Relaxed surfaces of PtSi (Pnma)

Miller indices refer to the conventional cell with roughly a = 5.6 Å, b = 3.6 Å, c = 5.9 Å. A slab's termination, or an adsorbate's site, needn't be the most stable one. Unless it was free, the lattice is the bulk crystal's, which may come from another functional.

A (010) slab (12 Pt and 12 Si atoms), relaxed in RPBE with the first 12 atoms held:
24
Lattice="5.6845 0 0 0 6.0214 0 0 0 23.3453" pbc="T T F"
Si 1.804 0.375 5.884
Si 4.646 2.636 5.884
Pt 2.784 4.191 6.077
Pt 5.626 4.841 6.077
Pt 5.653 1.229 7.693
Pt 2.81 1.782 7.693
Si 1.047 3.495 7.673
Si 3.889 5.537 7.673
Si 1.829 0.499 9.51
Si 4.671 2.512 9.51
Pt 2.882 4.179 9.51
Pt 0.04 4.853 9.51
Pt 5.668 1.172 11.319
Pt 2.826 1.839 11.319
Si 1.034 3.502 11.329
Si 3.876 5.53 11.329
Pt 2.895 4.238 13.142
Pt 0.053 4.794 13.142
Si 1.819 0.483 13.164
Si 4.661 2.528 13.164
Pt 0.08 1.182 14.757
Pt 2.923 1.829 14.757
Si 1.062 3.387 14.953
Si 3.904 5.645 14.953

A (010) slab with CO added as an adsorbate (1 C, 1 O, 24 Pt and 24 Si atoms), relaxed in RPBE with the first 24 atoms held:
50
Lattice="5.6845 6.0214 0 -5.6845 6.0214 0 0 0 23.3453" pbc="T T F"
Si -1.038 2.636 5.884
Si -3.881 6.397 5.884
Si 1.804 6.397 5.884
Si -1.038 8.657 5.884
Pt -2.9 4.191 6.077
Pt 2.784 4.191 6.077
Pt -0.058 4.841 6.077
Pt -0.058 10.862 6.077
Pt -0.032 1.229 7.693
Si 1.047 3.495 7.673
Si -1.796 5.537 7.673
Si 3.889 5.537 7.673
Pt -0.032 7.25 7.693
Pt -2.874 7.803 7.693
Pt 2.81 7.803 7.693
Si 1.047 9.516 7.673
Si -1.013 2.512 9.51
Pt -2.802 4.179 9.51
Pt 2.882 4.179 9.51
Pt 0.04 4.853 9.51
Si -3.855 6.52 9.51
Si 1.829 6.52 9.51
Si -1.013 8.533 9.51
Pt 0.04 10.874 9.51
Si 1.015 3.51 11.343
Si -1.817 5.546 11.311
Si 3.887 5.563 11.284
Pt -0.018 7.2 11.324
Pt -2.864 7.851 11.284
Pt 2.812 7.863 11.298
Pt -0.023 1.176 11.379
Si 1.002 9.563 11.387
Pt 2.888 4.2 13.006
Pt -2.839 4.244 13.075
Si 1.827 6.484 13.14
Si -1.011 2.562 13.184
Pt 0.039 4.801 13.194
Si -3.914 6.499 13.153
Si -1.002 8.557 13.153
Pt 0.011 10.831 13.333
Pt 0.091 7.195 14.748
Pt -2.727 7.794 14.69
Pt 2.932 7.874 14.697
Pt 0.118 1.312 14.832
Si -1.758 5.588 14.943
Si 3.792 5.637 14.914
Si 1.268 3.522 14.96
Si 1.067 9.382 15.03
C 2.529 4.629 16.246
O 2.624 4.542 17.431

A (010) slab with CO added as an adsorbate (1 C, 1 O, 24 Pt and 24 Si atoms), relaxed in RPBE with the first 24 atoms held:
50
Lattice="5.6845 6.0214 0 -5.6845 6.0214 0 0 0 23.3453" pbc="T T F"
Si -1.038 2.636 5.884
Si -3.881 6.397 5.884
Si 1.804 6.397 5.884
Si -1.038 8.657 5.884
Pt -2.9 4.191 6.077
Pt 2.784 4.191 6.077
Pt -0.058 4.841 6.077
Pt -0.058 10.862 6.077
Pt -0.032 1.229 7.693
Si 1.047 3.495 7.673
Si -1.796 5.537 7.673
Si 3.889 5.537 7.673
Pt -0.032 7.25 7.693
Pt -2.874 7.803 7.693
Pt 2.81 7.803 7.693
Si 1.047 9.516 7.673
Si -1.013 2.512 9.51
Pt -2.802 4.179 9.51
Pt 2.882 4.179 9.51
Pt 0.04 4.853 9.51
Si -3.855 6.52 9.51
Si 1.829 6.52 9.51
Si -1.013 8.533 9.51
Pt 0.04 10.874 9.51
Pt -0.025 1.183 11.322
Si 3.863 5.519 11.344
Si -1.794 5.552 11.297
Pt 2.825 7.835 11.297
Pt -2.863 7.858 11.307
Si 1.018 9.507 11.317
Si 1.035 3.529 11.36
Pt -0.016 7.193 11.354
Pt -2.814 4.213 13.007
Si -3.873 6.489 13.123
Pt 0.04 10.812 13.128
Si -1.019 2.545 13.155
Pt 2.898 4.212 13.169
Pt 0.021 4.84 13.219
Si 1.764 6.509 13.179
Si -0.955 8.499 13.269
Pt 0.077 1.17 14.734
Pt -2.772 7.795 14.746
Pt 2.896 7.889 14.698
Si 1.072 3.367 14.932
Si 3.897 5.668 14.923
Si 1.065 9.463 14.942
Si -1.891 5.552 14.954
Pt 0.038 7.215 15.146
C 0.388 6.652 16.984
O 0.588 6.442 18.101

A (010) slab (24 Pt and 24 Si atoms), relaxed in RPBE with the first 24 atoms held:
48
Lattice="5.6845 6.0214 0 -5.6845 6.0214 0 0 0 23.3453" pbc="T T F"
Si -1.038 2.636 5.884
Si -3.881 6.397 5.884
Si 1.804 6.397 5.884
Si -1.038 8.657 5.884
Pt -2.9 4.191 6.077
Pt 2.784 4.191 6.077
Pt -0.058 4.841 6.077
Pt -0.058 10.862 6.077
Pt -0.032 1.229 7.693
Si 1.047 3.495 7.673
Si -1.796 5.537 7.673
Si 3.889 5.537 7.673
Pt -0.032 7.25 7.693
Pt -2.874 7.803 7.693
Pt 2.81 7.803 7.693
Si 1.047 9.516 7.673
Si -1.013 2.512 9.51
Pt -2.802 4.179 9.51
Pt 2.882 4.179 9.51
Pt 0.04 4.853 9.51
Si -3.855 6.52 9.51
Si 1.829 6.52 9.51
Si -1.013 8.533 9.51
Pt 0.04 10.874 9.51
Pt -0.024 1.173 11.319
Si 1.03 3.503 11.331
Si -1.813 5.528 11.331
Si 3.87 5.529 11.331
Pt -0.023 7.194 11.319
Pt -2.865 7.859 11.322
Pt 2.818 7.86 11.323
Si 1.03 9.524 11.33
Pt -2.791 4.241 13.148
Pt 2.891 4.239 13.145
Pt 0.049 4.793 13.141
Pt 0.047 10.817 13.137
Si -1.027 2.527 13.168
Si -3.873 6.505 13.169
Si 1.814 6.503 13.168
Si -1.03 8.549 13.167
Pt 0.073 1.178 14.764
Pt 0.074 7.201 14.759
Pt -2.771 7.853 14.763
Pt 2.918 7.851 14.762
Si 1.051 3.387 14.964
Si -1.788 5.649 14.953
Si 3.894 5.645 14.957
Si 1.055 9.409 14.953
